Relaxed structures: Fm-3m Au(111) on R-3m RbLaS2(0001)

9 cells of Au(111) on 4 of RbLaS2(0001), with [1-10] along [1-210]; the film is strained by −1.5% and −1.5% in the plane and +2.1% along its normal. The learned potential PET-MAD placed the film on the substrate, for up to three pairs of terminations. DFT then relaxed up to 6 Å on each side of the interface, with the rest of the substrate held and the rest of the film rigid, and the same atoms of each slab alone.

The interface (Au45La12Rb12S24), relaxed in r2SCAN+rVV10:
93
Lattice="-8.5906 0 0 4.2953 -7.4397 0 0 0 50.4" pbc="T T F"
Rb -2.185 -3.741 7.57
Rb -4.333 -0.021 7.57
S -0.038 -4.979 9.522
S -2.186 -1.259 9.522
S -4.275 -4.946 9.584
S -6.423 -1.226 9.584
La 2.159 -6.192 11.028
La 0.011 -2.472 11.028
La -2.172 -6.21 11.113
La -4.32 -2.49 11.113
S 0.022 -7.424 12.603
S -2.126 -3.704 12.603
S 2.119 -3.734 12.596
S -0.028 -0.014 12.596
Rb -4.295 -4.96 14.837
Rb 0 -4.96 14.837
Rb -6.443 -1.24 14.837
Rb -2.148 -1.24 14.837
S -2.148 -6.2 17.113
S 2.148 -6.2 17.113
S -4.295 -2.48 17.113
S 0 -2.48 17.113
La -2.148 -3.72 18.64
La 2.148 -3.72 18.64
La -4.295 0 18.64
La 0 0 18.64
S -4.295 -4.96 20.167
S 0 -4.96 20.167
S -6.443 -1.24 20.167
S -2.148 -1.24 20.167
Rb -2.148 -6.2 22.444
Rb 2.148 -6.2 22.444
Rb -4.295 -2.48 22.444
Rb 0 -2.48 22.444
S -4.261 -7.418 24.704
S -6.409 -3.696 24.703
S -2.171 -3.731 24.671
S -4.323 -0.013 24.675
La 0.013 -4.95 26.18
La -2.135 -1.231 26.181
La -4.302 -4.96 26.291
La -6.454 -1.244 26.301
S -2.096 -6.171 27.739
S 2.12 -6.216 27.658
S -0.038 -2.503 27.669
S -4.246 -2.447 27.741
Rb 0.081 -7.386 29.834
Rb -2.123 -3.7 29.838
Au -2.3 -5.352 33.036
Au -5.163 -5.344 32.998
Au 0.563 -5.346 33.017
Au -6.595 -2.869 33.005
Au -3.734 -2.864 33.022
Au -0.861 -2.861 33.048
Au -8.03 -0.384 33.004
Au -2.297 -0.386 33.018
Au -5.175 -0.395 33.077
Au -2.252 -7.024 35.489
Au 0.623 -7.023 35.482
Au 3.481 -7.023 35.465
Au -3.68 -4.545 35.473
Au -0.812 -4.546 35.481
Au 2.05 -4.545 35.463
Au -5.11 -2.071 35.485
Au -2.246 -2.064 35.481
Au 0.621 -2.063 35.472
Au -3.588 -6.246 37.889
Au -0.725 -6.246 37.889
Au 2.139 -6.246 37.889
Au -5.02 -3.766 37.889
Au -2.156 -3.766 37.889
Au 0.707 -3.766 37.889
Au -6.452 -1.286 37.889
Au -3.588 -1.286 37.889
Au -0.725 -1.286 37.889
Au -5.019 -5.422 40.316
Au -2.155 -5.422 40.316
Au 0.708 -5.422 40.316
Au -6.45 -2.942 40.316
Au -3.587 -2.942 40.316
Au -0.723 -2.942 40.316
Au -7.882 -0.462 40.316
Au -5.019 -0.462 40.316
Au -2.155 -0.462 40.316
Au -2.153 -7.071 42.804
Au 0.71 -7.071 42.804
Au 3.574 -7.071 42.804
Au -3.585 -4.591 42.804
Au -0.721 -4.591 42.804
Au 2.142 -4.591 42.804
Au -5.017 -2.111 42.804
Au -2.153 -2.111 42.804
Au 0.71 -2.111 42.804

The strained slab of Fm-3m Au(111) alone (Au45), relaxed in r2SCAN+rVV10:
45
Lattice="-8.5906 0 0 4.2953 -7.4397 0 0 0 23.04" pbc="T T F"
Au -5.181 -5.329 6.675
Au -2.317 -5.329 6.675
Au 0.546 -5.329 6.675
Au -6.613 -2.849 6.675
Au -3.749 -2.849 6.675
Au -0.886 -2.849 6.675
Au -8.045 -0.369 6.675
Au -5.181 -0.369 6.675
Au -2.317 -0.369 6.675
Au -2.301 -6.988 9.115
Au 0.563 -6.987 9.115
Au 3.426 -6.987 9.115
Au -3.733 -4.508 9.115
Au -0.869 -4.508 9.115
Au 1.994 -4.507 9.115
Au -5.164 -2.027 9.115
Au -2.301 -2.028 9.115
Au 0.562 -2.028 9.115
Au -3.688 -6.178 11.523
Au -0.825 -6.178 11.523
Au 2.039 -6.178 11.523
Au -5.12 -3.699 11.523
Au -2.256 -3.699 11.523
Au 0.607 -3.699 11.523
Au -6.552 -1.219 11.523
Au -3.688 -1.219 11.523
Au -0.825 -1.219 11.523
Au -5.118 -5.354 13.949
Au -2.255 -5.354 13.949
Au 0.608 -5.354 13.949
Au -6.55 -2.875 13.949
Au -3.687 -2.875 13.949
Au -0.823 -2.875 13.949
Au -7.982 -0.395 13.949
Au -5.118 -0.395 13.949
Au -2.255 -0.395 13.949
Au -2.253 -7.004 16.438
Au 0.61 -7.004 16.438
Au 3.474 -7.004 16.438
Au -3.685 -4.524 16.438
Au -0.821 -4.524 16.438
Au 2.042 -4.524 16.438
Au -5.117 -2.044 16.438
Au -2.253 -2.044 16.438
Au 0.61 -2.044 16.438
